Relaxed point defects in AlRuFe2Sc2 (C2/m)

Each is one defect in a periodic cell, named by the atoms that it adds and removes. Nearby atoms may have rearranged, and its site needn't be the most stable one. Unless it was free, the lattice is the bulk crystal's, which may come from another functional.

One Sc vacancy (Al8Fe16Ru8Sc15), relaxed in r2SCAN:
47
Lattice="0 -10.109 0 -8.791 5.0545 -0.1665 5.8503 0 -8.3941" pbc="T T T"
Al 1.442 -7.564 -8.464
Al -2.948 -5.054 -8.543
Al 1.442 -2.545 -8.464
Fe 3.638 -8.841 -8.419
Fe 3.638 -1.268 -8.419
Sc -2.967 -2.559 -6.929
Sc -2.967 2.559 -6.929
Sc 1.434 0 -6.848
Ru -4.315 0 -6.45
Ru -0.046 -2.46 -6.389
Ru -0.046 2.46 -6.389
Ru 4.373 0 -6.3
Sc -1.102 -5.054 -6
Sc 2.869 -7.453 -5.863
Sc 2.869 -2.656 -5.863
Sc -1.478 0 -5.883
Al -5.856 0 -4.363
Al -1.472 -7.567 -4.279
Fe -3.669 -6.311 -4.334
Fe -3.669 -3.798 -4.334
Al -1.472 -2.542 -4.279
Fe -3.67 -1.271 -4.303
Fe -3.67 1.271 -4.303
Fe 0.738 -6.337 -4.188
Fe 0.738 -3.772 -4.188
Fe 0.723 -1.26 -4.229
Al 2.921 0 -4.219
Fe 0.723 1.26 -4.229
Sc -5.881 -2.535 -2.774
Sc -5.881 2.535 -2.774
Sc -1.501 -5.054 -2.695
Sc -1.503 0 -2.665
Ru -7.32 -5.054 -2.257
Ru -2.939 -7.568 -2.17
Ru -2.939 -2.541 -2.17
Ru 1.467 -5.054 -2.105
Sc -4.376 0 -1.676
Sc 0.014 -7.578 -1.601
Sc -4.368 -5.054 -1.643
Sc 0.014 -2.531 -1.601
Fe -6.637 -3.745 -0.164
Al -8.775 0 -0.177
Fe -6.637 3.745 -0.164
Fe -2.143 -6.338 -0.053
Fe -2.143 -3.771 -0.053
Fe -6.585 -1.254 -0.147
Fe -6.585 1.254 -0.147

One Fe vacancy (Al8Fe15Ru8Sc16, net moment 0.5 μB), relaxed in r2SCAN:
47
Lattice="0 -10.109 0 -8.791 5.0545 -0.1665 5.8503 0 -8.3941" pbc="T T T"
Al 1.434 -2.546 -8.452
Fe -0.715 -1.21 -8.47
Al 5.84 -5.058 -8.391
Fe 3.634 -3.795 -8.431
Sc -2.956 2.554 -6.96
Sc -2.987 -2.491 -6.906
Sc 1.444 0.002 -6.874
Sc 1.479 -5.062 -6.839
Ru -4.364 -5.04 -6.476
Ru -4.406 -0.003 -6.458
Ru -0.002 -7.55 -6.388
Ru 0.011 -2.503 -6.356
Sc -1.439 -5.041 -5.852
Sc -1.449 0.01 -5.883
Sc 2.949 -7.592 -5.805
Sc 2.966 -2.532 -5.808
Al -5.861 -0.005 -4.354
Fe 0.729 -8.826 -4.258
Fe -3.658 -6.315 -4.332
Fe -3.668 -3.791 -4.322
Al -1.481 -2.522 -4.261
Fe -3.678 -1.267 -4.311
Fe -3.668 1.264 -4.322
Al -1.475 2.532 -4.29
Fe 0.727 -6.318 -4.239
Fe 0.726 -3.811 -4.22
Fe 0.727 -1.264 -4.239
Al 2.936 -0.005 -4.216
Sc -5.897 -2.541 -2.791
Sc -5.887 2.518 -2.761
Sc -1.494 -5.044 -2.673
Sc -1.511 0.005 -2.67
Ru -7.334 -0.031 -2.255
Ru -2.931 -7.579 -2.186
Ru -2.972 -2.542 -2.168
Ru 1.444 -0.024 -2.121
Sc -4.349 -5.091 -1.738
Sc -4.38 -0.026 -1.684
Sc -0.025 -7.574 -1.638
Sc 0.011 -2.529 -1.603
Al -8.77 -5.035 -0.192
Fe -6.621 3.738 -0.174
Al -4.386 -7.578 -0.086
Fe -6.593 1.264 -0.125
Fe -2.179 -8.841 -0.046
Fe -2.198 -6.318 -0.042
Fe -2.198 -1.264 -0.042

One Ru vacancy (Al8Fe16Ru7Sc16, net moment 0.8 μB), relaxed in r2SCAN:
47
Lattice="0 -10.109 0 -8.791 5.0545 -0.1665 5.8503 0 -8.3941" pbc="T T T"
Fe -0.765 -3.793 -8.501
Al 1.443 -2.523 -8.476
Al 1.443 2.523 -8.476
Fe -0.765 3.793 -8.501
Fe 3.65 -6.327 -8.422
Fe 3.65 -3.782 -8.422
Al 5.837 0 -8.392
Sc -2.938 -2.493 -6.963
Sc -2.938 2.493 -6.963
Sc 1.449 -5.054 -6.886
Sc 1.339 0 -6.89
Ru -0.008 -2.527 -6.379
Ru -0.008 2.527 -6.379
Ru 4.388 -5.054 -6.296
Sc -1.355 -5.054 -5.867
Sc -1.464 0 -5.872
Sc 2.922 -7.548 -5.794
Sc 2.922 -2.561 -5.794
Al -5.852 -5.054 -4.366
Al -5.861 0 -4.355
Fe 0.749 -8.847 -4.257
Al -1.458 -7.577 -4.281
Fe -3.678 -6.319 -4.271
Fe -3.678 -3.79 -4.271
Al -1.458 -2.532 -4.281
Fe -3.666 -1.273 -4.335
Fe 0.749 -1.262 -4.257
Fe -3.666 1.273 -4.335
Fe 0.74 -6.318 -4.238
Fe 0.74 -3.791 -4.238
Sc -5.899 -2.54 -2.76
Sc -5.899 2.54 -2.76
Sc -1.492 -5.054 -2.681
Sc -1.481 0 -2.673
Ru -2.933 -2.527 -2.182
Ru -2.933 2.527 -2.182
Ru 1.463 -5.054 -2.099
Ru 1.463 0 -2.099
Sc -4.385 -5.054 -1.691
Sc -4.374 0 -1.683
Sc 0.033 -7.595 -1.604
Sc 0.033 -2.514 -1.604
Fe -6.606 -1.263 -0.126
Fe -2.188 -1.265 -0.093
Fe -6.606 1.263 -0.126
Fe -2.188 1.265 -0.093
Al -0.005 -5.054 -0.009

One Al vacancy (Al7Fe16Ru8Sc16), relaxed in r2SCAN:
47
Lattice="0 -10.109 0 -8.791 5.0545 -0.1665 5.8503 0 -8.3941" pbc="T T T"
Fe 3.66 -6.332 -8.429
Fe 3.66 -3.777 -8.429
Fe 3.663 -1.245 -8.412
Fe 3.663 1.245 -8.412
Sc -2.969 -2.564 -6.957
Sc -2.969 2.564 -6.957
Sc 1.417 -5.054 -6.872
Sc 1.434 0 -6.877
Ru -4.401 0 -6.464
Ru -0.019 -2.535 -6.386
Ru -0.019 2.535 -6.386
Ru 4.374 0 -6.312
Sc -1.446 -5.054 -5.87
Sc -1.459 0 -5.9
Sc 2.95 -7.591 -5.808
Sc 2.95 -2.518 -5.808
Fe -3.658 -6.319 -4.323
Fe -3.658 -3.79 -4.323
Al -1.47 -2.527 -4.28
Fe -3.667 -1.266 -4.327
Fe -3.667 1.266 -4.327
Al -1.47 2.527 -4.28
Fe 0.726 -6.32 -4.233
Al 2.925 -5.054 -4.197
Fe 0.726 -3.789 -4.233
Fe 0.717 -1.264 -4.238
Al 2.925 0 -4.197
Fe 0.717 1.264 -4.238
Sc -5.891 -2.537 -2.752
Sc -5.891 2.537 -2.752
Sc -1.482 -5.054 -2.66
Sc -1.494 0 -2.691
Ru -2.922 -7.589 -2.175
Ru -7.314 -5.054 -2.249
Ru -2.922 -2.52 -2.175
Ru 1.46 -5.054 -2.096
Sc -4.374 -5.054 -1.683
Sc -4.357 0 -1.689
Sc 0.028 -7.619 -1.604
Sc 0.028 -2.49 -1.604
Fe -6.603 -6.299 -0.148
Fe -6.603 -3.81 -0.148
Al -4.395 -2.527 -0.083
Fe -6.6 -1.278 -0.131
Fe -6.6 1.278 -0.131
Al -4.395 2.527 -0.083
Al 0 -5.054 0
